Relaxed surfaces of Y5Cu2 (C2/c)

Miller indices refer to the conventional cell with roughly a = 16.5 Å, b = 6.6 Å, c = 6.9 Å, beta = 95.9°. A slab's termination, or an adsorbate's site, needn't be the most stable one. Unless it was free, the lattice is the bulk crystal's, which may come from another functional.

A (20-1) slab (8 Cu and 20 Y atoms), relaxed in RPBE:
28
Lattice="6.6596 0 0 3.3298 10.3183 0 0 0 25.0663" pbc="T T F"
Cu 7.876 6.017 7.692
Y 5.884 8.131 7.699
Y 7.263 3.074 8.275
Y 3.946 1.213 8.493
Y 3.937 5.043 8.49
Cu 1.243 0.28 8.739
Y 9.326 8.385 9.009
Cu 5.395 3.62 10.445
Y 7.135 5.959 10.383
Y 5.934 9.38 11.043
Y 6.286 1.003 11.079
Y 2.645 3.041 11.222
Cu 8.643 8.72 11.721
Y 3.794 6.406 11.836
Y 6.196 3.913 13.23
Cu 1.347 1.598 13.345
Y 7.344 7.277 13.844
Y 4.056 0.938 14.023
Y 3.703 9.315 13.987
Cu 4.595 6.698 14.622
Y 2.854 4.36 14.684
Y 0.663 1.933 16.058
Cu 8.747 10.038 16.327
Y 6.052 5.275 16.577
Y 6.043 9.105 16.574
Y 2.726 7.244 16.791
Y 4.105 2.187 17.367
Cu 2.113 4.302 17.374

A (20-1) slab with H added as an adsorbate (8 Cu, 1 H and 20 Y atoms), relaxed in RPBE with the first 19 atoms held:
29
Lattice="6.6596 0 0 3.3298 10.3183 0 0 0 25.0663" pbc="T T F"
Cu 7.876 6.017 6.442
Y 5.884 8.131 6.449
Y 7.263 3.074 7.025
Y 3.946 1.213 7.243
Y 3.937 5.043 7.24
Cu 1.243 0.28 7.489
Y 9.326 8.385 7.759
Y 7.135 5.959 9.133
Cu 5.395 3.62 9.195
Y 6.286 1.003 9.829
Y 5.934 9.38 9.793
Y 2.645 3.041 9.972
Cu 8.643 8.72 10.471
Y 3.794 6.406 10.586
Y 6.196 3.913 11.98
Cu 1.347 1.598 12.095
Y 7.344 7.277 12.594
Y 3.703 9.315 12.737
Y 4.056 0.938 12.773
Cu 4.622 6.692 13.296
Y 2.876 4.364 13.412
Y 0.65 1.945 14.813
Cu 8.73 10.03 15.083
Y 5.982 5.406 15.398
Y 6.019 9.031 15.398
Y 2.889 7.257 15.543
Y 4.07 2.235 16.078
Cu 2.052 4.338 16.059
H 5.003 7.255 16.477

A (20-1) slab with H added as an adsorbate (8 Cu, 1 H and 20 Y atoms), relaxed in RPBE with the first 19 atoms held:
29
Lattice="6.6596 0 0 3.3298 10.3183 0 0 0 25.0663" pbc="T T F"
Cu 7.876 6.017 6.442
Y 5.884 8.131 6.449
Y 7.263 3.074 7.025
Y 3.946 1.213 7.243
Y 3.937 5.043 7.24
Cu 1.243 0.28 7.489
Y 9.326 8.385 7.759
Y 7.135 5.959 9.133
Cu 5.395 3.62 9.195
Y 6.286 1.003 9.829
Y 5.934 9.38 9.793
Y 2.645 3.041 9.972
Cu 8.643 8.72 10.471
Y 3.794 6.406 10.586
Y 6.196 3.913 11.98
Cu 1.347 1.598 12.095
Y 7.344 7.277 12.594
Y 3.703 9.315 12.737
Y 4.056 0.938 12.773
Y 2.881 4.372 13.439
Cu 4.569 6.716 13.432
Y 0.722 1.943 14.809
Cu 8.746 10.075 15.053
Y 6.128 5.405 15.407
Y 6.095 8.939 15.401
Y 2.526 7.231 15.589
Y 4.166 2.172 16.089
Cu 2.14 4.229 16.137
H 7.031 7.21 16.514

A (20-1) slab with OH added as an adsorbate (8 Cu, 1 H, 1 O and 20 Y atoms), relaxed in RPBE with the first 19 atoms held:
30
Lattice="6.6596 0 0 3.3298 10.3183 0 0 0 25.0663" pbc="T T F"
Cu 7.876 6.017 6.442
Y 5.884 8.131 6.449
Y 7.263 3.074 7.025
Y 3.946 1.213 7.243
Y 3.937 5.043 7.24
Cu 1.243 0.28 7.489
Y 9.326 8.385 7.759
Y 7.135 5.959 9.133
Cu 5.395 3.62 9.195
Y 6.286 1.003 9.829
Y 5.934 9.38 9.793
Y 2.645 3.041 9.972
Cu 8.643 8.72 10.471
Y 3.794 6.406 10.586
Y 6.196 3.913 11.98
Cu 1.347 1.598 12.095
Y 7.344 7.277 12.594
Y 3.703 9.315 12.737
Y 4.056 0.938 12.773
Cu 4.618 6.677 13.291
Y 2.872 4.361 13.409
Y 0.637 1.94 14.819
Cu 8.721 10.021 15.09
Y 5.988 5.403 15.416
Y 6.019 9.062 15.422
Y 2.865 7.257 15.547
Cu 2.014 4.346 16.048
Y 4.04 2.233 16.072
O 4.999 7.273 16.647
H 5.037 7.244 17.621

A (20-1) slab with OH added as an adsorbate (8 Cu, 1 H, 1 O and 20 Y atoms), relaxed in RPBE with the first 19 atoms held:
30
Lattice="6.6596 0 0 3.3298 10.3183 0 0 0 25.0663" pbc="T T F"
Cu 7.876 6.017 6.442
Y 5.884 8.131 6.449
Y 7.263 3.074 7.025
Y 3.946 1.213 7.243
Y 3.937 5.043 7.24
Cu 1.243 0.28 7.489
Y 9.326 8.385 7.759
Y 7.135 5.959 9.133
Cu 5.395 3.62 9.195
Y 6.286 1.003 9.829
Y 5.934 9.38 9.793
Y 2.645 3.041 9.972
Cu 8.643 8.72 10.471
Y 3.794 6.406 10.586
Y 6.196 3.913 11.98
Cu 1.347 1.598 12.095
Y 7.344 7.277 12.594
Y 3.703 9.315 12.737
Y 4.056 0.938 12.773
Y 2.875 4.38 13.432
Cu 4.584 6.718 13.449
Y 0.727 1.934 14.818
Cu 8.748 10.064 15.033
Y 6.099 5.351 15.427
Y 6.069 8.978 15.426
Y 2.526 7.211 15.579
Y 4.166 2.159 16.094
Cu 2.174 4.201 16.123
O 6.992 7.215 16.693
H 6.968 7.205 17.668

A (11-2) slab (12 Cu and 30 Y atoms), relaxed in RPBE with the first 14 atoms held:
42
Lattice="9.0214 0 0 -3.3999 13.9533 0 0 0 23.5123" pbc="T T F"
Y 4.239 3.93 10.733
Cu 0.59 4.033 10.8
Cu -2.29 9.432 10.891
Y -1.417 6.634 11.207
Y -1.429 12.09 11.413
Y 5.107 0.341 11.6
Y 4.239 7.996 11.571
Y 1.724 1.664 11.941
Y 0.856 9.319 11.913
Y 3.992 11.523 12.099
Y 7.38 3.026 12.306
Cu 8.254 0.228 12.622
Cu 5.373 5.627 12.713
Y 1.724 5.73 12.779
Cu 3.957 12.858 7.531
Y -1.68 12.634 7.86
Cu 4.268 4.097 7.968
Y 5.165 1.237 8.119
Y 1.709 2.539 8.502
Y 5.268 6.761 8.521
Y -0.684 9.042 8.653
Y 7.446 3.904 8.916
Y 4.853 10.325 8.862
Y 1.672 6.119 9.178
Y 1.653 11.777 9.24
Cu 2.39 8.906 9.465
Cu 2.976 0.343 9.641
Y 8.188 0.275 9.781
Y -2.225 9.384 13.732
Cu 2.987 9.317 13.871
Cu 3.573 0.754 14.047
Y 4.292 3.541 14.335
Y 0.91 11.836 14.272
Y 7.538 5.756 14.596
Y -2.29 13.287 14.651
Y 6.647 0.617 14.86
Y 0.695 2.898 14.991
Y 4.254 7.12 15.01
Y 0.798 8.422 15.393
Cu 1.695 5.563 15.544
Y 4.243 10.979 15.652
Cu -1.393 10.755 15.981

A (11-2) slab (12 Cu and 30 Y atoms), relaxed in RPBE with the first 25 atoms held:
42
Lattice="9.0214 0 0 -3.3999 13.9533 0 0 0 23.5123" pbc="T T F"
Cu 3.957 12.858 6.281
Y -1.68 12.634 6.61
Cu 4.268 4.097 6.718
Y 5.165 1.237 6.869
Y 1.709 2.539 7.252
Y 5.268 6.761 7.271
Y -0.684 9.042 7.403
Y 4.853 10.325 7.612
Y 7.446 3.904 7.666
Y 1.672 6.119 7.928
Y 1.653 11.777 7.99
Cu 2.39 8.906 8.215
Cu 2.976 0.343 8.391
Y 8.188 0.275 8.531
Y 4.239 3.93 9.483
Cu 0.59 4.033 9.55
Cu -2.29 9.432 9.641
Y -1.417 6.634 9.957
Y -1.429 12.09 10.163
Y 5.107 0.341 10.35
Y 4.239 7.996 10.321
Y 1.724 1.664 10.691
Y 0.856 9.319 10.663
Y 3.992 11.523 10.849
Y 7.38 3.026 11.056
Cu 8.347 0.203 11.441
Y 1.67 5.731 11.644
Cu 5.348 5.688 11.598
Y -2.229 9.369 12.481
Cu 2.973 9.332 12.631
Cu 3.6 0.752 12.795
Y 0.926 11.831 13.022
Y 4.276 3.537 13.104
Y 7.522 5.754 13.4
Y -2.236 13.29 13.451
Y 6.661 0.609 13.611
Y 0.683 2.885 13.757
Y 4.225 7.152 13.818
Y 0.787 8.439 14.174
Cu 1.671 5.565 14.385
Y 4.259 10.991 14.399
Cu -1.38 10.737 14.729

A (11-2) slab with H added as an adsorbate (12 Cu, 1 H and 30 Y atoms), relaxed in RPBE with the first 25 atoms held:
43
Lattice="9.0214 0 0 -3.3999 13.9533 0 0 0 23.5123" pbc="T T F"
Cu 3.957 12.858 6.281
Y -1.68 12.634 6.61
Cu 4.268 4.097 6.718
Y 5.165 1.237 6.869
Y 1.709 2.539 7.252
Y 5.268 6.761 7.271
Y -0.684 9.042 7.403
Y 4.853 10.325 7.612
Y 7.446 3.904 7.666
Y 1.672 6.119 7.928
Y 1.653 11.777 7.99
Cu 2.39 8.906 8.215
Cu 2.976 0.343 8.391
Y 8.188 0.275 8.531
Y 4.239 3.93 9.483
Cu 0.59 4.033 9.55
Cu -2.29 9.432 9.641
Y -1.417 6.634 9.957
Y -1.429 12.09 10.163
Y 5.107 0.341 10.35
Y 4.239 7.996 10.321
Y 1.724 1.664 10.691
Y 0.856 9.319 10.663
Y 3.992 11.523 10.849
Y 7.38 3.026 11.056
Cu 8.353 0.2 11.442
Cu 5.351 5.668 11.478
Y 1.672 5.722 11.644
Y -2.234 9.342 12.475
Cu 2.97 9.323 12.629
Cu 3.613 0.816 12.8
Y 0.926 11.842 13.018
Y 4.381 3.624 13.205
Y -2.223 13.303 13.449
Y 7.43 5.706 13.459
Y 6.673 0.615 13.611
Y 0.696 2.89 13.758
Y 4.224 7.101 13.822
Y 0.76 8.447 14.173
Cu 1.578 5.599 14.379
Y 4.267 10.982 14.391
H 5.419 5.273 14.456
Cu -1.396 10.743 14.711

A (11-2) slab with H added as an adsorbate (12 Cu, 1 H and 30 Y atoms), relaxed in RPBE with the first 25 atoms held:
43
Lattice="9.0214 0 0 -3.3999 13.9533 0 0 0 23.5123" pbc="T T F"
Cu 3.957 12.858 6.281
Y -1.68 12.634 6.61
Cu 4.268 4.097 6.718
Y 5.165 1.237 6.869
Y 1.709 2.539 7.252
Y 5.268 6.761 7.271
Y -0.684 9.042 7.403
Y 4.853 10.325 7.612
Y 7.446 3.904 7.666
Y 1.672 6.119 7.928
Y 1.653 11.777 7.99
Cu 2.39 8.906 8.215
Cu 2.976 0.343 8.391
Y 8.188 0.275 8.531
Y 4.239 3.93 9.483
Cu 0.59 4.033 9.55
Cu -2.29 9.432 9.641
Y -1.417 6.634 9.957
Y -1.429 12.09 10.163
Y 5.107 0.341 10.35
Y 4.239 7.996 10.321
Y 1.724 1.664 10.691
Y 0.856 9.319 10.663
Y 3.992 11.523 10.849
Y 7.38 3.026 11.056
Cu 8.312 0.206 11.462
Y 1.665 5.739 11.641
Cu 5.34 5.693 11.598
Y -2.247 9.37 12.471
Cu 2.978 9.36 12.654
Cu 3.592 0.785 12.791
Y 4.277 3.552 13.123
Y 0.981 11.878 13.095
Y 7.513 5.757 13.407
Y -2.229 13.302 13.431
Y 6.626 0.581 13.677
Y 0.683 2.9 13.75
Y 4.219 7.169 13.818
Y 0.759 8.445 14.146
Cu 1.669 5.573 14.388
Y 4.233 11.095 14.405
H 2.552 12.571 14.595
Cu -1.372 10.756 14.701

A (11-2) slab with OH added as an adsorbate (12 Cu, 1 H, 1 O and 30 Y atoms), relaxed in RPBE with the first 25 atoms held:
44
Lattice="9.0214 0 0 -3.3999 13.9533 0 0 0 23.5123" pbc="T T F"
Cu 3.957 12.858 6.281
Y -1.68 12.634 6.61
Cu 4.268 4.097 6.718
Y 5.165 1.237 6.869
Y 1.709 2.539 7.252
Y 5.268 6.761 7.271
Y -0.684 9.042 7.403
Y 4.853 10.325 7.612
Y 7.446 3.904 7.666
Y 1.672 6.119 7.928
Y 1.653 11.777 7.99
Cu 2.39 8.906 8.215
Cu 2.976 0.343 8.391
Y 8.188 0.275 8.531
Y 4.239 3.93 9.483
Cu 0.59 4.033 9.55
Cu -2.29 9.432 9.641
Y -1.417 6.634 9.957
Y -1.429 12.09 10.163
Y 5.107 0.341 10.35
Y 4.239 7.996 10.321
Y 1.724 1.664 10.691
Y 0.856 9.319 10.663
Y 3.992 11.523 10.849
Y 7.38 3.026 11.056
Cu 8.334 0.194 11.428
Cu 5.35 5.683 11.594
Y 1.68 5.762 11.626
Y -2.227 9.339 12.464
Cu 2.964 9.308 12.609
Cu 3.6 0.746 12.809
Y 4.291 3.52 13.106
Y 0.948 11.863 13.056
Y 7.534 5.766 13.392
Y -2.276 13.346 13.494
Y 6.751 0.655 13.664
Y 0.679 2.897 13.776
Y 4.214 7.124 13.815
Y 0.778 8.456 14.173
Cu 1.646 5.574 14.383
Y 4.285 10.864 14.397
Cu -1.414 10.779 14.681
O -0.151 0.982 14.85
H -0.118 0.861 15.817

A (11-2) slab with OH added as an adsorbate (12 Cu, 1 H, 1 O and 30 Y atoms), relaxed in RPBE with the first 25 atoms held:
44
Lattice="9.0214 0 0 -3.3999 13.9533 0 0 0 23.5123" pbc="T T F"
Cu 3.957 12.858 6.281
Y -1.68 12.634 6.61
Cu 4.268 4.097 6.718
Y 5.165 1.237 6.869
Y 1.709 2.539 7.252
Y 5.268 6.761 7.271
Y -0.684 9.042 7.403
Y 4.853 10.325 7.612
Y 7.446 3.904 7.666
Y 1.672 6.119 7.928
Y 1.653 11.777 7.99
Cu 2.39 8.906 8.215
Cu 2.976 0.343 8.391
Y 8.188 0.275 8.531
Y 4.239 3.93 9.483
Cu 0.59 4.033 9.55
Cu -2.29 9.432 9.641
Y -1.417 6.634 9.957
Y -1.429 12.09 10.163
Y 5.107 0.341 10.35
Y 4.239 7.996 10.321
Y 1.724 1.664 10.691
Y 0.856 9.319 10.663
Y 3.992 11.523 10.849
Y 7.38 3.026 11.056
Cu 8.359 0.201 11.439
Cu 5.352 5.664 11.481
Y 1.694 5.719 11.634
Y -2.238 9.363 12.476
Cu 2.954 9.349 12.618
Cu 3.612 0.821 12.812
Y 0.921 11.844 13.021
Y 4.389 3.613 13.221
Y 7.448 5.705 13.477
Y -2.218 13.301 13.455
Y 6.674 0.603 13.601
Y 0.713 2.889 13.75
Y 4.182 7.14 13.838
Y 0.755 8.452 14.175
Cu 1.517 5.613 14.38
Y 4.266 10.975 14.398
O 5.426 5.282 14.67
Cu -1.408 10.742 14.726
H 5.448 5.101 15.627

A (100) slab (4 Cu and 10 Y atoms), relaxed in RPBE:
14
Lattice="6.6596 0 0 0 6.9927 0 0 0 22.5963" pbc="T T F"
Y 6.143 3.438 7.822
Y 0.517 6.934 7.822
Cu 5.382 1.379 9.479
Cu 1.278 4.875 9.479
Y 2.68 2.371 9.664
Y 3.979 5.867 9.664
Y 6.148 3.424 11.298
Y 0.511 6.921 11.298
Y 3.979 0.982 12.932
Y 2.68 4.478 12.932
Cu 1.278 1.974 13.117
Cu 5.382 5.47 13.117
Y 6.143 3.411 14.775
Y 0.517 6.907 14.775

A (100) slab with H added as an adsorbate (4 Cu, 1 H and 10 Y atoms), relaxed in RPBE with the first 8 atoms held:
15
Lattice="6.6596 0 0 0 6.9927 0 0 0 22.5963" pbc="T T F"
Y 6.143 3.438 6.572
Y 0.517 6.934 6.572
Cu 5.382 1.379 8.229
Cu 1.278 4.875 8.229
Y 2.68 2.371 8.414
Y 3.979 5.867 8.414
Y 6.148 3.424 10.048
Y 0.511 6.921 10.048
Y 3.984 1.021 11.632
Cu 1.293 1.964 11.829
Y 2.619 4.522 11.818
Cu 5.343 5.469 11.818
Y 6.285 3.477 13.515
Y 0.535 6.888 13.494
H 1.406 4.834 13.793

A (100) slab with OH added as an adsorbate (4 Cu, 1 H, 1 O and 10 Y atoms), relaxed in RPBE with the first 8 atoms held:
16
Lattice="6.6596 0 0 0 6.9927 0 0 0 22.5963" pbc="T T F"
Y 6.143 3.438 6.572
Y 0.517 6.934 6.572
Cu 5.382 1.379 8.229
Cu 1.278 4.875 8.229
Y 2.68 2.371 8.414
Y 3.979 5.867 8.414
Y 6.148 3.424 10.048
Y 0.511 6.921 10.048
Y 3.976 0.967 11.58
Y 2.742 4.453 11.629
Cu 1.314 1.972 11.81
Cu 5.438 5.51 11.896
Y 6.207 3.378 13.577
Y 0.571 6.955 13.603
O 6.213 1.521 14.878
H 5.465 1.265 15.444

A (100) slab with OH added as an adsorbate (4 Cu, 1 H, 1 O and 10 Y atoms), relaxed in RPBE with the first 8 atoms held:
16
Lattice="6.6596 0 0 0 6.9927 0 0 0 22.5963" pbc="T T F"
Y 6.143 3.438 6.572
Y 0.517 6.934 6.572
Cu 5.382 1.379 8.229
Cu 1.278 4.875 8.229
Y 2.68 2.371 8.414
Y 3.979 5.867 8.414
Y 6.148 3.424 10.048
Y 0.511 6.921 10.048
Y 3.999 1.018 11.632
Cu 1.318 1.983 11.789
Y 2.645 4.533 11.82
Cu 5.366 5.469 11.861
Y 6.313 3.452 13.528
Y 0.538 6.965 13.509
O 1.391 4.91 14.084
H 2.069 4.68 14.746

A (20-1) slab with CO2H added as an adsorbate (1 C, 8 Cu, 1 H, 2 O and 20 Y atoms), relaxed in r2SCAN with the first 14 atoms held:
32
Lattice="6.5813 0 0 3.2907 10.2065 0 0 0 24.9344" pbc="T T F"
Y 5.863 8.015 6.403
Cu 7.823 5.937 6.521
Y 7.181 3.011 6.989
Y 3.944 4.973 7.199
Y 3.921 1.129 7.282
Cu 1.27 0.266 7.496
Y 2.715 8.276 7.732
Y 7.029 5.876 9.102
Cu 5.327 3.542 9.151
Y 6.264 0.99 9.794
Y 5.865 9.256 9.8
Y 2.622 3.002 9.924
Cu 8.535 8.644 10.382
Y 3.732 6.336 10.556
Y 6.141 3.889 11.889
Cu 1.318 1.555 12.056
Y 7.271 7.19 12.454
Y 3.999 0.951 12.671
Y 3.574 9.178 12.695
Y 2.873 4.358 13.336
Cu 4.631 6.665 13.259
Y 7.161 1.936 14.693
Cu 8.605 9.95 14.92
Y 5.915 8.906 15.274
Y 5.855 5.273 15.376
Y 2.509 7.164 15.783
Cu 2.037 4.206 15.901
Y 3.966 2.162 15.991
C 6.952 7.117 16.523
O 5.573 7.147 16.651
O 7.69 7.253 17.802
H 7.618 6.422 18.292

A (20-1) slab with CO2H added as an adsorbate (1 C, 8 Cu, 1 H, 2 O and 20 Y atoms), relaxed in r2SCAN with the first 14 atoms held:
32
Lattice="6.5813 0 0 3.2907 10.2065 0 0 0 24.9344" pbc="T T F"
Y 5.863 8.015 6.403
Cu 7.823 5.937 6.521
Y 7.181 3.011 6.989
Y 3.944 4.973 7.199
Y 3.921 1.129 7.282
Cu 1.27 0.266 7.496
Y 2.715 8.276 7.732
Y 7.029 5.876 9.102
Cu 5.327 3.542 9.151
Y 6.264 0.99 9.794
Y 5.865 9.256 9.8
Y 2.622 3.002 9.924
Cu 8.535 8.644 10.382
Y 3.732 6.336 10.556
Y 6.174 3.886 11.892
Cu 1.35 1.535 11.999
Y 7.319 7.201 12.531
Y 3.619 9.188 12.623
Y 3.991 0.988 12.668
Cu 4.644 6.658 13.18
Y 2.908 4.357 13.507
Y 7.059 1.734 14.579
Cu 8.587 9.882 14.961
Y 5.97 9.104 15.13
Y 5.91 5.234 15.289
Y 2.836 7.2 15.479
Cu 1.747 3.787 15.875
C 3.526 4.804 16.14
Y 3.994 2.189 16.238
O 4.65 4.185 16.723
O 3 5.752 17.222
H 2.283 5.308 17.709

A (20-1) slab with CO2H added as an adsorbate (1 C, 8 Cu, 1 H, 2 O and 20 Y atoms), relaxed in r2SCAN with the first 14 atoms held:
32
Lattice="6.5813 0 0 3.2907 10.2065 0 0 0 24.9344" pbc="T T F"
Y 5.863 8.015 6.403
Cu 7.823 5.937 6.521
Y 7.181 3.011 6.989
Y 3.944 4.973 7.199
Y 3.921 1.129 7.282
Cu 1.27 0.266 7.496
Y 2.715 8.276 7.732
Y 7.029 5.876 9.102
Cu 5.327 3.542 9.151
Y 6.264 0.99 9.794
Y 5.865 9.256 9.8
Y 2.622 3.002 9.924
Cu 8.535 8.644 10.382
Y 3.732 6.336 10.556
Y 6.163 3.867 11.903
Cu 1.344 1.566 12.055
Y 7.255 7.19 12.504
Y 4.006 0.938 12.638
Y 3.596 9.207 12.651
Y 2.901 4.317 13.297
Cu 4.553 6.675 13.276
Y 7.142 1.919 14.728
Cu 8.581 9.92 14.91
Y 5.95 9.006 15.133
Y 5.862 5.244 15.347
Y 2.638 7.132 15.435
Cu 2.052 4.279 15.943
Y 4.011 2.262 16.024
O 6.01 3.128 16.415
C 7.17 3.619 16.958
O 7.1 3.413 18.323
H 1.281 3.863 18.704

A (20-1) slab with CO2H added as an adsorbate (1 C, 8 Cu, 1 H, 2 O and 20 Y atoms), relaxed in r2SCAN with the first 14 atoms held:
32
Lattice="6.5813 0 0 3.2907 10.2065 0 0 0 24.9344" pbc="T T F"
Y 5.863 8.015 6.403
Cu 7.823 5.937 6.521
Y 7.181 3.011 6.989
Y 3.944 4.973 7.199
Y 3.921 1.129 7.282
Cu 1.27 0.266 7.496
Y 2.715 8.276 7.732
Y 7.029 5.876 9.102
Cu 5.327 3.542 9.151
Y 6.264 0.99 9.794
Y 5.865 9.256 9.8
Y 2.622 3.002 9.924
Cu 8.535 8.644 10.382
Y 3.732 6.336 10.556
Y 6.144 3.913 11.904
Cu 1.318 1.563 12.048
Y 7.316 7.188 12.481
Y 4.003 0.936 12.677
Y 3.59 9.173 12.69
Cu 4.671 6.635 13.224
Y 2.912 4.356 13.328
Y 7.176 1.965 14.677
Cu 8.627 9.912 14.896
Y 5.914 8.909 15.307
Y 5.857 5.372 15.456
Y 2.64 7.108 15.8
Cu 2.052 4.167 15.851
Y 4.024 2.149 15.976
O 7.042 7.044 16.505
O 4.746 7.07 16.605
C 5.925 7.659 17.203
H 5.975 7.458 18.273

A (20-1) slab with CO2H added as an adsorbate (1 C, 8 Cu, 1 H, 2 O and 20 Y atoms), relaxed in r2SCAN with the first 14 atoms held:
32
Lattice="6.5813 0 0 3.2907 10.2065 0 0 0 24.9344" pbc="T T F"
Y 5.863 8.015 6.403
Cu 7.823 5.937 6.521
Y 7.181 3.011 6.989
Y 3.944 4.973 7.199
Y 3.921 1.129 7.282
Cu 1.27 0.266 7.496
Y 2.715 8.276 7.732
Y 7.029 5.876 9.102
Cu 5.327 3.542 9.151
Y 6.264 0.99 9.794
Y 5.865 9.256 9.8
Y 2.622 3.002 9.924
Cu 8.535 8.644 10.382
Y 3.732 6.336 10.556
Y 6.142 3.89 11.922
Cu 1.327 1.556 12.033
Y 7.301 7.197 12.474
Y 3.992 0.909 12.68
Y 3.59 9.171 12.677
Cu 4.645 6.65 13.248
Y 2.881 4.346 13.331
Y 0.639 1.88 14.679
Cu 8.586 9.866 14.877
Y 5.875 8.799 15.332
Y 5.897 5.246 15.421
Y 2.619 7.129 15.804
Cu 2.09 4.134 15.857
Y 4.022 2.078 15.964
O 7.015 7.206 16.493
O 4.716 7.298 16.606
C 5.868 6.674 17.218
H 5.939 6.922 18.278

A (20-1) slab (8 Cu and 20 Y atoms), relaxed in r2SCAN with the first 14 atoms held:
28
Lattice="6.5813 0 0 3.2907 10.2065 0 0 0 24.9344" pbc="T T F"
Y 5.863 8.015 6.403
Cu 7.823 5.937 6.521
Y 7.181 3.011 6.989
Y 3.944 4.973 7.199
Y 3.921 1.129 7.282
Cu 1.27 0.266 7.496
Y 2.715 8.276 7.732
Y 7.029 5.876 9.102
Cu 5.327 3.542 9.151
Y 6.264 0.99 9.794
Y 5.865 9.256 9.8
Y 2.622 3.002 9.924
Cu 8.535 8.644 10.382
Y 3.732 6.336 10.556
Y 6.131 3.87 11.877
Cu 1.333 1.567 12.052
Y 7.247 7.209 12.508
Y 4 0.947 12.641
Y 3.612 9.216 12.641
Y 2.843 4.333 13.329
Cu 4.539 6.661 13.281
Y 7.161 1.927 14.706
Cu 8.596 9.94 14.933
Y 5.934 5.232 15.225
Y 5.956 9.068 15.173
Y 2.693 7.192 15.445
Cu 2.048 4.268 15.909
Y 4.01 2.197 16.028

A (11-2) slab (12 Cu and 30 Y atoms), relaxed in r2SCAN with the first 14 atoms held:
42
Lattice="8.9202 0 0 -3.3963 13.7875 0 0 0 23.3562" pbc="T T F"
Y 4.207 3.9 10.686
Cu 0.616 4.006 10.762
Cu -2.252 9.367 10.812
Y -1.377 6.607 11.162
Y -1.415 11.968 11.358
Y 5.065 0.333 11.516
Y 4.217 7.945 11.506
Y 1.73 1.652 11.85
Y 0.883 9.265 11.84
Y 3.966 11.417 11.999
Y 7.324 2.99 12.194
Cu 8.2 0.23 12.544
Cu 5.331 5.592 12.595
Y 1.74 5.697 12.67
Cu 3.918 12.731 7.632
Y -1.736 12.507 7.85
Cu 4.238 4.072 8.001
Y 5.156 1.255 8.075
Y 1.715 2.55 8.46
Y 5.207 6.678 8.473
Y -0.678 8.929 8.604
Y 4.748 10.175 8.789
Y 7.403 3.911 8.876
Y 1.666 6.069 9.098
Y 1.611 11.639 9.164
Cu 2.968 0.364 9.55
Cu 2.349 8.795 9.461
Y 8.133 0.344 9.763
Y -2.186 9.254 13.593
Cu 2.979 9.234 13.806
Cu 3.598 0.803 13.896
Y 0.94 11.747 14.192
Y 4.282 3.529 14.258
Y 7.464 5.687 14.48
Y -2.197 13.21 14.567
Y 6.626 0.668 14.753
Y 0.741 2.92 14.884
Y 4.233 7.048 14.896
Y 0.791 8.343 15.281
Cu 1.709 5.526 15.355
Y 4.287 10.878 15.506
Cu -1.367 10.654 15.724

A (11-2) slab with CO2H added as an adsorbate (1 C, 12 Cu, 1 H, 2 O and 30 Y atoms), relaxed in r2SCAN with the first 21 atoms held:
46
Lattice="8.9202 0 0 -3.3963 13.7875 0 0 0 23.3562" pbc="T T F"
Cu 3.918 12.731 6.382
Y -1.736 12.507 6.6
Y 5.156 1.255 6.825
Cu 4.238 4.072 6.751
Y 1.715 2.55 7.21
Y 5.207 6.678 7.223
Y -0.678 8.929 7.354
Y 4.748 10.175 7.539
Y 7.403 3.911 7.626
Y 1.666 6.069 7.848
Y 1.611 11.639 7.914
Cu 2.349 8.795 8.211
Cu 2.968 0.364 8.3
Y 8.133 0.344 8.513
Y 4.207 3.9 9.436
Cu 0.616 4.006 9.512
Cu -2.252 9.367 9.562
Y -1.377 6.607 9.912
Y -1.415 11.968 10.108
Y 5.065 0.333 10.266
Y 4.217 7.945 10.256
Y 0.923 9.229 10.562
Y 1.776 1.692 10.733
Y 4.007 11.423 10.83
Y 7.314 3.004 11.048
Cu 8.318 0.237 11.383
Cu 5.312 5.636 11.516
Y 1.681 5.684 11.537
Y -2.19 9.254 12.342
Cu 3.024 9.329 12.616
Cu 3.722 0.8 12.675
Y 1.011 11.712 12.893
Y 4.236 3.55 13.106
Y 7.476 5.742 13.299
Y -2.075 13.227 13.425
Y 6.703 0.615 13.627
Y 4.205 7.106 13.7
Y 0.562 2.713 14.033
Y 0.816 8.374 14.049
Cu 1.669 5.497 14.194
Cu -1.253 10.607 14.443
Y 4.399 11.073 14.395
C -0.128 0.705 14.876
O 4.899 13.184 14.914
O 0.002 1.352 16.177
H 0.76 0.98 16.648

A (11-2) slab with CO2H added as an adsorbate (1 C, 12 Cu, 1 H, 2 O and 30 Y atoms), relaxed in r2SCAN with the first 21 atoms held:
46
Lattice="8.9202 0 0 -3.3963 13.7875 0 0 0 23.3562" pbc="T T F"
Cu 3.918 12.731 6.382
Y -1.736 12.507 6.6
Y 5.156 1.255 6.825
Cu 4.238 4.072 6.751
Y 1.715 2.55 7.21
Y 5.207 6.678 7.223
Y -0.678 8.929 7.354
Y 4.748 10.175 7.539
Y 7.403 3.911 7.626
Y 1.666 6.069 7.848
Y 1.611 11.639 7.914
Cu 2.349 8.795 8.211
Cu 2.968 0.364 8.3
Y 8.133 0.344 8.513
Y 4.207 3.9 9.436
Cu 0.616 4.006 9.512
Cu -2.252 9.367 9.562
Y -1.377 6.607 9.912
Y -1.415 11.968 10.108
Y 5.065 0.333 10.266
Y 4.217 7.945 10.256
Y 0.907 9.236 10.564
Y 1.777 1.669 10.681
Y 4.024 11.399 10.903
Y 7.287 3.001 11.003
Cu 8.293 0.259 11.397
Cu 5.28 5.622 11.469
Y 1.674 5.714 11.535
Y -2.099 9.24 12.424
Cu 2.87 9.228 12.613
Cu 3.69 0.781 12.676
Y 1.019 11.698 12.927
Y 4.225 3.524 13.052
Y 7.389 5.777 13.288
Y -2.135 13.229 13.342
Y 6.627 0.667 13.538
Y 0.699 2.935 13.708
Y 4.277 7.082 13.789
Cu 1.768 5.501 14.194
Y 0.66 8.283 14.223
C 6.667 7.721 14.436
Y 4.466 10.594 14.362
Cu -1.134 10.866 14.516
O 5.749 8.763 14.56
O -1.251 7.753 15.553
H -1.577 7.319 16.35
